Relaxed surfaces of Ta2SiAs3 (P-4m2)

Miller indices refer to the conventional cell with roughly a = 3.6 Å, c = 8.0 Å. A slab's termination, or an adsorbate's site, needn't be the most stable one. Unless it was free, the lattice is the bulk crystal's, which may come from another functional.

A (001) slab (6 As, 2 Si and 4 Ta atoms), relaxed in RPBE:
12
Lattice="3.6315 0 0 0 3.6315 0 0 0 28.8671" pbc="T T F"
As 0 1.816 7.393
Ta 1.816 0 8.519
Si 0 0 10.47
As 1.816 1.816 10.481
Ta 0 1.816 12.507
As 1.816 0 13.545
As 0 1.816 15.322
Ta 1.816 0 16.36
Si 0 0 18.397
As 1.816 1.816 18.386
Ta 0 1.816 20.348
As 1.816 0 21.474

A (001) slab with H added as an adsorbate (24 As, 1 H, 8 Si and 16 Ta atoms), relaxed in RPBE with the first 24 atoms held:
49
Lattice="7.2629 0 0 0 7.2629 0 0 0 28.8671" pbc="T T F"
As 0 1.816 6.143
As 3.631 1.816 6.143
As 0 5.447 6.143
As 3.631 5.447 6.143
Ta 1.816 0 7.269
Ta 5.447 0 7.269
Ta 1.816 3.631 7.269
Ta 5.447 3.631 7.269
Si 0 0 9.22
Si 3.631 0 9.22
As 1.816 1.816 9.231
As 5.447 1.816 9.231
Si 0 3.631 9.22
Si 3.631 3.631 9.22
As 1.816 5.447 9.231
As 5.447 5.447 9.231
Ta 0 1.816 11.257
Ta 3.631 1.816 11.257
Ta 0 5.447 11.257
Ta 3.631 5.447 11.257
As 1.816 0 12.295
As 5.447 0 12.295
As 1.816 3.631 12.295
As 5.447 3.631 12.295
As 0.004 1.813 14.076
As 3.628 1.813 14.076
As 0.004 5.45 14.076
As 3.628 5.45 14.076
Ta 1.816 0 15.129
Ta 5.447 0 15.115
Ta 1.816 3.631 15.12
Ta 5.447 3.631 15.113
As 5.447 1.814 17.125
Si 0.003 3.631 17.136
Si 3.629 3.631 17.136
As 5.447 5.449 17.125
Si 3.639 0 17.165
Si 7.255 0 17.165
As 1.816 1.819 17.159
As 1.816 5.444 17.159
Ta 3.671 1.853 19.1
Ta 7.223 1.853 19.1
Ta 3.671 5.41 19.1
Ta 7.223 5.41 19.1
As 1.816 0 20.096
As 5.447 3.631 20.233
As 5.447 0 20.266
As 1.816 3.631 20.258
H 1.816 0 21.62

A (001) slab with H added as an adsorbate (24 As, 1 H, 8 Si and 16 Ta atoms), relaxed in RPBE with the first 24 atoms held:
49
Lattice="7.2629 0 0 0 7.2629 0 0 0 28.8671" pbc="T T F"
As 0 1.816 6.143
As 3.631 1.816 6.143
As 0 5.447 6.143
As 3.631 5.447 6.143
Ta 1.816 0 7.269
Ta 5.447 0 7.269
Ta 1.816 3.631 7.269
Ta 5.447 3.631 7.269
Si 0 0 9.22
Si 3.631 0 9.22
As 1.816 1.816 9.231
As 5.447 1.816 9.231
Si 0 3.631 9.22
Si 3.631 3.631 9.22
As 1.816 5.447 9.231
As 5.447 5.447 9.231
Ta 0 1.816 11.257
Ta 3.631 1.816 11.257
Ta 0 5.447 11.257
Ta 3.631 5.447 11.257
As 1.816 0 12.295
As 5.447 0 12.295
As 1.816 3.631 12.295
As 5.447 3.631 12.295
As 0 1.816 14.076
As 3.631 1.816 14.07
As 0 5.447 14.07
As 3.631 5.447 14.077
Ta 1.816 0.002 15.11
Ta 5.447 0.002 15.11
Ta 1.816 3.63 15.11
Ta 5.447 3.63 15.11
Si 3.631 0.006 17.147
As 1.823 1.816 17.142
As 5.44 1.816 17.142
Si 0 3.642 17.148
Si 3.631 3.625 17.147
As 1.808 5.447 17.137
As 5.455 5.447 17.137
Si 0 7.253 17.148
Ta 0 1.816 19.144
Ta 3.631 1.816 19.138
Ta 0 5.447 19.134
Ta 3.631 5.447 19.076
As 1.836 3.648 20.235
As 5.427 3.648 20.235
As 1.836 7.247 20.235
As 5.427 7.247 20.235
H 0 1.816 20.943

A (001) slab with CO added as an adsorbate (24 As, 1 C, 1 O, 8 Si and 16 Ta atoms), relaxed in RPBE with the first 24 atoms held:
50
Lattice="7.2629 0 0 0 7.2629 0 0 0 28.8671" pbc="T T F"
As 0 1.816 6.143
As 3.631 1.816 6.143
As 0 5.447 6.143
As 3.631 5.447 6.143
Ta 1.816 0 7.269
Ta 5.447 0 7.269
Ta 1.816 3.631 7.269
Ta 5.447 3.631 7.269
Si 0 0 9.22
Si 3.631 0 9.22
As 1.816 1.816 9.231
As 5.447 1.816 9.231
Si 0 3.631 9.22
Si 3.631 3.631 9.22
As 1.816 5.447 9.231
As 5.447 5.447 9.231
Ta 0 1.816 11.257
Ta 3.631 1.816 11.257
Ta 0 5.447 11.257
Ta 3.631 5.447 11.257
As 1.816 0 12.295
As 5.447 0 12.295
As 1.816 3.631 12.295
As 5.447 3.631 12.295
As 0 1.816 14.071
As 3.631 1.816 14.074
As 0 5.447 14.072
As 3.631 5.447 14.082
Ta 1.808 0.009 15.115
Ta 5.454 0.009 15.115
Ta 1.808 3.623 15.115
Ta 5.454 3.623 15.115
Si 3.631 0.013 17.131
Si 3.631 3.619 17.131
As 1.804 5.447 17.127
As 5.458 5.447 17.127
Si 0 0 17.161
As 1.807 1.816 17.157
As 5.455 1.816 17.157
Si 0 3.632 17.161
Ta 3.631 1.816 19.112
Ta 0 5.447 19.112
Ta 3.631 5.448 19.054
Ta 0 1.816 19.197
As 1.875 3.678 20.242
As 5.387 3.678 20.242
As 1.875 7.216 20.241
As 5.387 7.216 20.241
C 0 1.816 21.381
O 0 1.817 22.535
